Relaxed structures: P42/mnm RuIn3(100) on Pna21 ZnSiN2(010)

1 cell of RuIn3(100) on 2 of ZnSiN2(010), with [010] along [101]; the film is strained by +4.3% and −1.4% in the plane and −1.2% along its normal. The learned potential PET-MAD placed the film on the substrate, for up to three pairs of terminations. DFT then relaxed up to 6 Å on each side of the interface, with the rest of the substrate held and the rest of the film rigid, and the same atoms of each slab alone.

The interface (42 In, 48 N, 14 Ru, 24 Si and 24 Zn atoms), relaxed in r2SCAN+rVV10:
152
Lattice="5.0186 5.2289 0 -5.0186 5.2289 0 0 0 56" pbc="T T F"
N 0.751 2.886 6.744
N 0.751 8.115 6.744
Zn -0.104 4.562 7.056
N -2.015 4.673 7.128
N 3.003 4.673 7.128
Zn -0.104 9.791 7.056
Si -2.733 3.154 7.228
Si 2.286 3.154 7.228
N -2.016 7.276 8.315
N 3.003 7.276 8.315
Zn -0.007 2.131 8.422
Zn -0.007 7.36 8.422
Si -2.521 5.614 8.486
Si 2.498 5.614 8.486
N -4.255 5.513 8.66
N 0.764 5.513 8.66
N -1.745 4.958 9.909
N 3.273 4.958 9.909
Zn -2.512 3.071 10.097
Zn 2.506 3.071 10.097
Si -0.004 4.846 10.07
Si -0.004 10.075 10.07
N 0.473 3.169 10.217
N 0.473 8.397 10.217
N 0.478 0.561 11.46
N 0.478 5.79 11.46
Si 0 2.233 11.617
Zn -2.51 5.668 11.636
Zn 2.509 5.668 11.636
Si 0 7.462 11.617
N -1.739 2.323 11.783
N -1.739 7.552 11.783
N 0.771 2.906 13.018
N 0.771 8.134 13.018
Si -2.513 2.994 13.182
Si 2.506 2.994 13.182
Zn 0 4.792 13.178
Zn 0 10.021 13.178
N -2.033 4.665 13.349
N 2.985 4.665 13.349
N -2.033 7.28 14.574
N 2.985 7.28 14.574
Zn 0 2.178 14.746
Si -2.513 5.609 14.742
Si 2.506 5.609 14.742
Zn 0 7.407 14.746
N -4.248 5.52 14.905
N 0.771 5.52 14.905
N -1.739 4.938 16.14
N 3.28 4.938 16.14
Zn -2.509 3.051 16.3
Zn 2.51 3.051 16.3
Si -0.003 4.849 16.304
Si -0.003 10.078 16.304
N 0.476 3.178 16.471
N 0.476 8.407 16.471
N 0.476 0.563 17.696
N 0.476 5.792 17.696
Si -0.003 2.235 17.864
Zn -2.509 5.665 17.868
Zn 2.51 5.665 17.868
Si -0.003 7.463 17.864
N -1.739 2.323 18.028
N -1.739 7.552 18.028
N 0.767 2.908 19.266
N 0.769 8.128 19.272
Si -2.511 2.998 19.427
Si 2.503 2.997 19.42
Zn 0.003 4.796 19.425
Zn -0.005 10.014 19.401
N -2.024 4.666 19.582
N 2.979 4.671 19.58
N -2.032 7.284 20.807
N 2.989 7.29 20.831
Zn 0.01 2.175 21.004
Si -2.517 5.612 20.965
Si 2.502 5.616 20.966
Zn -0.001 7.419 21.022
N -4.253 5.496 21.103
N 0.768 5.536 21.158
N -1.739 4.944 22.37
N 3.279 4.927 22.356
Zn 2.474 3.066 22.517
Si 0.002 10.091 22.538
Zn -2.482 3.077 22.568
Si -0.013 4.872 22.564
N 0.467 3.217 22.739
N 0.497 8.428 22.8
N 0.496 0.598 23.833
N 0.486 5.846 23.948
Zn 2.462 5.81 23.93
Zn -2.583 5.753 24.037
Si -0.009 2.201 24.096
N -1.811 7.545 24.168
Si -0.112 7.496 24.173
N -1.735 2.258 24.337
In -2.992 3.611 25.599
In 2.441 2.907 26.105
In -0.003 5.358 26.151
Ru -0.298 2.731 26.341
In 0.058 0.195 27.201
Ru -0.1 7.841 27.246
In -2.273 2.654 28.106
In -2.056 6.077 28.388
In 0.688 3.467 28.6
In 3.672 3.954 29.524
Ru -3.679 4.321 29.638
In 0.736 6.608 29.635
In 1.045 1.439 30.946
Ru 1.373 4.34 30.946
In -1.389 3.877 30.952
In 3.111 6.103 32.003
In 0.604 8.714 32.008
Ru -0.172 2.631 33.069
In 2.592 3.099 33.062
In 0.167 5.53 33.074
In 0.163 0.302 34.401
In -2.426 3.102 34.414
Ru -0.172 7.86 34.407
In 0.603 3.484 35.468
In -1.908 6.103 35.472
In 3.631 3.882 36.524
Ru -3.646 4.341 36.53
In 1.04 6.668 36.533
In 1.045 1.439 37.869
In -1.389 3.877 37.875
Ru 1.373 4.34 37.869
In 3.111 6.103 38.926
In 0.604 8.714 38.931
Ru -0.172 2.631 39.992
In 2.592 3.099 39.985
In 0.167 5.53 39.997
In 0.163 0.302 41.324
In -2.426 3.102 41.337
Ru -0.172 7.86 41.33
In 0.603 3.484 42.391
In -1.908 6.103 42.395
In 3.631 3.882 43.447
Ru -3.646 4.341 43.453
In 1.04 6.668 43.456
In 1.038 1.42 44.796
In -1.385 3.946 44.813
Ru 1.374 4.336 44.778
In 3.076 6.076 45.844
In 0.6 8.717 45.795
Ru -0.222 2.603 46.845
In 2.488 3.115 47.071
In 0.173 5.454 47.11
Ru -0.091 7.981 48.108
In 0.177 0.282 48.219
In -2.432 2.958 48.253
In -1.825 6.368 49.307

The strained slab of P42/mnm RuIn3(100) alone (42 In and 14 Ru atoms), relaxed in r2SCAN+rVV10:
56
Lattice="5.0186 5.2289 0 -5.0186 5.2289 0 0 0 38.4" pbc="T T F"
In 3.028 6.395 7.16
Ru -0.092 2.773 8.238
In 2.594 3.007 8.186
In 0.124 5.509 8.203
In 0.145 0.222 9.289
In -2.501 3.142 9.4
Ru -0.207 7.83 9.535
In 0.586 3.448 10.595
In -1.95 6.094 10.595
In 3.634 3.956 11.592
Ru -3.671 4.328 11.603
In 1.042 6.679 11.623
In 1.021 1.432 12.945
Ru 1.349 4.333 12.945
In -1.412 3.87 12.951
In 3.087 6.096 14.003
In 0.58 8.707 14.008
Ru -0.196 2.624 15.069
In 2.569 3.091 15.062
In 0.144 5.523 15.073
In 0.139 0.295 16.4
In -2.45 3.095 16.414
Ru -0.195 7.853 16.406
In 0.579 3.477 17.467
In -1.932 6.096 17.471
In 3.608 3.875 18.524
Ru -3.669 4.334 18.53
In 1.016 6.661 18.532
In 1.021 1.432 19.868
In -1.412 3.87 19.874
Ru 1.349 4.333 19.868
In 3.087 6.096 20.926
In 0.58 8.707 20.93
Ru -0.196 2.624 21.992
In 2.569 3.091 21.985
In 0.144 5.523 21.996
In 0.139 0.295 23.323
In -2.45 3.095 23.337
Ru -0.195 7.853 23.329
In 0.579 3.477 24.39
In -1.932 6.096 24.395
In 3.608 3.875 25.447
Ru -3.669 4.334 25.453
In 1.016 6.661 25.455
In 1.014 1.413 26.795
In -1.408 3.939 26.812
Ru 1.351 4.329 26.777
In 3.052 6.069 27.843
In 0.577 8.71 27.795
Ru -0.245 2.596 28.844
In 2.464 3.108 29.071
In 0.149 5.447 29.109
Ru -0.114 7.974 30.108
In 0.153 0.275 30.219
In -2.456 2.951 30.252
In -1.848 6.361 31.307

The interface (42 In, 48 N, 14 Ru, 24 Si and 24 Zn atoms), relaxed in r2SCAN+rVV10:
152
Lattice="5.0186 5.2289 0 -5.0186 5.2289 0 0 0 56" pbc="T T F"
N -1.998 2.119 6.724
N -1.998 7.348 6.724
Zn -0.121 2.077 7.017
Zn -0.121 7.306 7.017
N -4.219 5.558 7.123
N 0.799 5.558 7.123
Si -2.594 5.904 7.231
Si 2.425 5.904 7.231
N -1.724 4.924 8.315
N 3.295 4.924 8.315
Zn -2.519 3.094 8.406
Zn 2.499 3.094 8.406
Si 0.018 4.845 8.479
Si 0.018 10.074 8.479
N 0.479 3.181 8.654
N 0.479 8.41 8.654
N 0.472 0.561 9.895
N 0.472 5.79 9.895
Si -0.008 2.239 10.051
Zn -2.51 5.676 10.095
Zn 2.509 5.676 10.095
Si -0.008 7.468 10.051
N -1.747 2.33 10.199
N -1.747 7.559 10.199
N 0.766 2.91 11.45
N 0.766 8.138 11.45
Si -2.514 2.994 11.604
Si 2.505 2.994 11.604
Zn 0 4.793 11.611
Zn 0 10.021 11.611
N -2.033 4.665 11.774
N 2.985 4.665 11.774
N -2.033 7.28 13
N 2.985 7.28 13
Zn 0 2.178 13.171
Si -2.513 5.609 13.167
Si 2.506 5.609 13.167
Zn 0 7.407 13.171
N -4.248 5.52 13.331
N 0.771 5.52 13.331
N -1.739 4.938 14.566
N 3.28 4.938 14.566
Zn -2.509 3.051 14.725
Zn 2.51 3.051 14.725
Si -0.003 4.849 14.729
Si -0.003 10.078 14.729
N 0.476 3.178 14.897
N 0.476 8.407 14.897
N 0.476 0.563 16.122
N 0.476 5.792 16.122
Si -0.003 2.235 16.289
Zn -2.509 5.665 16.294
Zn 2.51 5.665 16.294
Si -0.003 7.463 16.289
N -1.739 2.323 16.453
N -1.739 7.552 16.453
N 0.771 2.906 17.688
N 0.771 8.134 17.688
Zn 0 4.792 17.848
Zn 0 10.021 17.848
Si -2.513 2.994 17.852
Si 2.506 2.994 17.852
N -2.033 4.665 18.019
N 2.985 4.665 18.019
N -2.027 7.276 19.24
N 2.983 7.279 19.246
Zn -0.009 2.17 19.4
Si -2.514 5.605 19.406
Si 2.506 5.609 19.419
Zn 0.008 7.413 19.427
N -4.251 5.515 19.584
N 0.77 5.527 19.572
N -1.727 4.927 20.785
N 3.27 4.936 20.826
Zn 2.498 3.056 20.931
Zn -2.509 3.046 20.977
Si 0.006 4.85 20.972
Si -0.013 10.078 20.989
N 0.465 3.167 21.1
N 0.477 8.409 21.165
N 0.465 0.575 22.381
N 0.503 5.798 22.366
Si -0.031 2.248 22.511
Zn -2.53 5.645 22.46
Zn 2.519 5.684 22.627
Si 0.032 7.457 22.572
N -1.752 2.319 22.715
N -1.722 7.497 22.672
N 0.747 2.999 23.841
Si 2.431 3.107 23.863
N 0.79 8.165 23.958
Si -2.508 3.084 24.107
N -1.981 4.732 24.134
Zn -0.018 4.907 24.135
Zn -0.06 9.953 24.122
N 3.035 4.6 24.277
In -2.871 6.025 25.553
In -0.75 2.075 26.148
Ru 1.587 7.379 26.108
In 1.883 4.741 26.233
In -0.75 7.205 27.422
Ru 1.51 2.377 27.511
In -3.365 4.292 27.8
In -0.218 4.158 28.563
In 2.292 6.614 28.57
In 0.285 1.103 29.615
In 2.748 3.491 29.641
Ru -1.995 5.846 29.605
In -2.309 3.508 30.954
Ru 3.038 5.836 30.954
In 0.277 6.299 30.96
In -2.75 6.691 32.017
In -0.243 9.302 32.012
In -0.761 1.849 33.071
In 1.832 4.646 33.082
Ru 1.493 7.545 33.078
Ru 1.493 2.316 34.416
In -3.191 4.645 34.409
In -0.761 7.074 34.423
In -0.243 4.073 35.481
In 2.268 6.692 35.476
In 0.278 1.065 36.533
In 2.705 3.508 36.541
Ru -1.981 5.836 36.539
In -2.309 3.508 37.877
Ru 3.038 5.836 37.877
In 0.277 6.299 37.883
In -2.75 6.691 38.94
In -0.243 9.302 38.935
In -0.761 1.849 39.994
In 1.832 4.646 40.005
Ru 1.493 7.545 40.001
Ru 1.493 2.316 41.338
In -3.191 4.645 41.332
In -0.761 7.074 41.346
In -0.243 4.073 42.404
In 2.268 6.692 42.399
In 0.278 1.065 43.456
In 2.705 3.508 43.464
Ru -1.981 5.836 43.462
In -2.316 3.528 44.804
Ru 3.039 5.84 44.786
In 0.28 6.23 44.821
In -2.753 6.688 45.804
In -0.278 9.329 45.852
Ru 1.443 7.574 46.853
In -0.866 1.832 47.08
In 1.838 4.723 47.119
Ru 1.574 2.195 48.117
In -3.177 4.665 48.228
In -0.767 7.218 48.261
In -0.159 3.809 49.316
